Relaxed structures: Im-3m Na(110) on R-3m KErS2(10-14)

8 cells of Na(110) on 3 of KErS2(10-14), with [001] along [20-2-1]; the film is strained by +2.8% and +0.9% in the plane and −1.6% along its normal. The learned potential PET-MAD placed the film on the substrate, for up to three pairs of terminations. DFT then relaxed up to 6 Å on each side of the interface, with the rest of the substrate held and the rest of the film rigid, and the same atoms of each slab alone.

The interface (Er21K21Na32S42), relaxed in r2SCAN+rVV10:
116
Lattice="0 8.597 0 -11.9386 0 0 0 0 43.2" pbc="T T F"
K -11.933 6.032 6.804
K -7.953 6.032 6.804
K -3.974 6.032 6.804
S -9.946 8.497 6.8
S -5.966 8.497 6.8
S -1.987 8.497 6.8
Er -7.959 1.643 7.192
Er -3.979 1.643 7.192
Er 0 1.643 7.192
S -9.947 3.563 7.158
S -5.967 3.563 7.158
S -1.988 3.563 7.158
S -7.958 1.759 9.842
S -3.979 1.759 9.842
S 0.001 1.759 9.842
Er -9.949 3.681 9.91
Er -5.97 3.681 9.91
Er -1.99 3.681 9.91
K -9.947 7.913 9.911
K -5.967 7.913 9.911
K -1.988 7.913 9.911
S -7.959 5.531 10.087
S -3.98 5.531 10.087
S 0 5.531 10.087
S -9.949 3.672 12.692
S -5.969 3.672 12.692
S -1.99 3.672 12.692
K -7.959 1.228 12.878
K -3.979 1.228 12.878
K 0 1.228 12.878
Er -7.959 5.527 12.878
Er -3.979 5.527 12.878
Er 0 5.527 12.878
S -9.949 7.382 13.064
S -5.969 7.382 13.064
S -1.99 7.382 13.064
S -7.959 5.514 15.604
S -3.979 5.514 15.604
S 0 5.514 15.604
K -9.949 3.071 15.791
K -5.969 3.071 15.791
K -1.99 3.071 15.791
Er -9.949 7.369 15.791
Er -5.969 7.369 15.791
Er -1.99 7.369 15.791
S -7.959 0.627 15.977
S -3.979 0.627 15.977
S 0 0.627 15.977
S -9.949 7.356 18.517
S -5.969 7.356 18.517
S -1.99 7.356 18.517
Er -7.959 0.614 18.703
Er -3.979 0.614 18.703
Er 0 0.614 18.703
K -7.959 4.913 18.703
K -3.979 4.913 18.703
K 0 4.913 18.703
S -9.949 2.469 18.89
S -5.969 2.469 18.89
S -1.99 2.469 18.89
S -3.982 0.612 21.447
S -0.001 0.611 21.446
S -7.961 0.615 21.46
Er -9.947 2.456 21.615
Er -5.975 2.455 21.615
Er -1.992 2.452 21.611
K -9.942 6.797 21.634
K -5.98 6.796 21.629
K -1.993 6.795 21.635
S -3.979 4.338 21.735
S -0.005 4.339 21.736
S -7.962 4.333 21.764
S -9.968 2.534 24.353
S -5.959 2.534 24.354
S -1.994 2.52 24.351
Er -7.963 4.396 24.404
Er -3.977 4.401 24.358
Er -0.013 4.401 24.358
K -0.009 0.093 24.545
K -3.979 0.09 24.554
K -7.965 0.086 24.663
S -1.993 6.145 24.846
S -9.964 6.165 24.788
S -5.963 6.169 24.768
Na -10.449 2.732 27.29
Na -5.559 2.752 27.295
Na -10.921 6.81 27.411
Na -5.131 6.794 27.422
Na -2.03 4.974 27.542
Na -2.024 1.366 27.666
Na -8.045 5.131 28.107
Na -8.022 0.504 28.411
Na -11.078 0.64 30.487
Na -5.007 0.636 30.494
Na -11.08 4.928 30.541
Na -2.077 7.178 30.548
Na -5.018 4.938 30.552
Na -2.088 2.909 30.779
Na -8.045 2.897 30.881
Na -8.052 7.035 31.029
Na -8.062 0.673 33.714
Na -2.092 0.673 33.714
Na -11.046 2.822 33.714
Na -5.077 2.822 33.714
Na -8.062 4.971 33.714
Na -2.092 4.971 33.714
Na -11.046 7.121 33.714
Na -5.077 7.121 33.714
Na -11.046 0.677 36.622
Na -5.077 0.677 36.622
Na -8.061 2.826 36.622
Na -2.092 2.826 36.622
Na -11.046 4.975 36.622
Na -5.077 4.975 36.622
Na -8.061 7.125 36.622
Na -2.092 7.125 36.622

The strained slab of Im-3m Na(110) alone (Na32), relaxed in r2SCAN+rVV10:
32
Lattice="0 8.597 0 -11.9386 0 0 0 0 22.4" pbc="T T F"
Na -8.052 0.687 6.866
Na -2.092 0.693 6.858
Na -11.033 2.838 6.862
Na -5.08 2.845 6.869
Na -8.052 4.993 6.877
Na -2.089 4.988 6.863
Na -11.043 7.137 6.865
Na -5.075 7.138 6.878
Na -11.05 0.697 9.718
Na -5.076 0.689 9.726
Na -8.061 2.841 9.725
Na -2.097 2.839 9.721
Na -11.055 4.99 9.723
Na -5.081 4.994 9.73
Na -8.069 7.141 9.731
Na -2.091 7.139 9.721
Na -8.071 0.694 12.635
Na -2.102 0.694 12.635
Na -11.056 2.844 12.635
Na -5.087 2.844 12.635
Na -8.071 4.993 12.635
Na -2.102 4.993 12.635
Na -11.056 7.142 12.635
Na -5.087 7.142 12.635
Na -11.056 0.698 15.542
Na -5.086 0.698 15.542
Na -8.071 2.848 15.542
Na -2.102 2.848 15.542
Na -11.056 4.997 15.542
Na -5.086 4.997 15.542
Na -8.071 7.146 15.542
Na -2.102 7.146 15.542
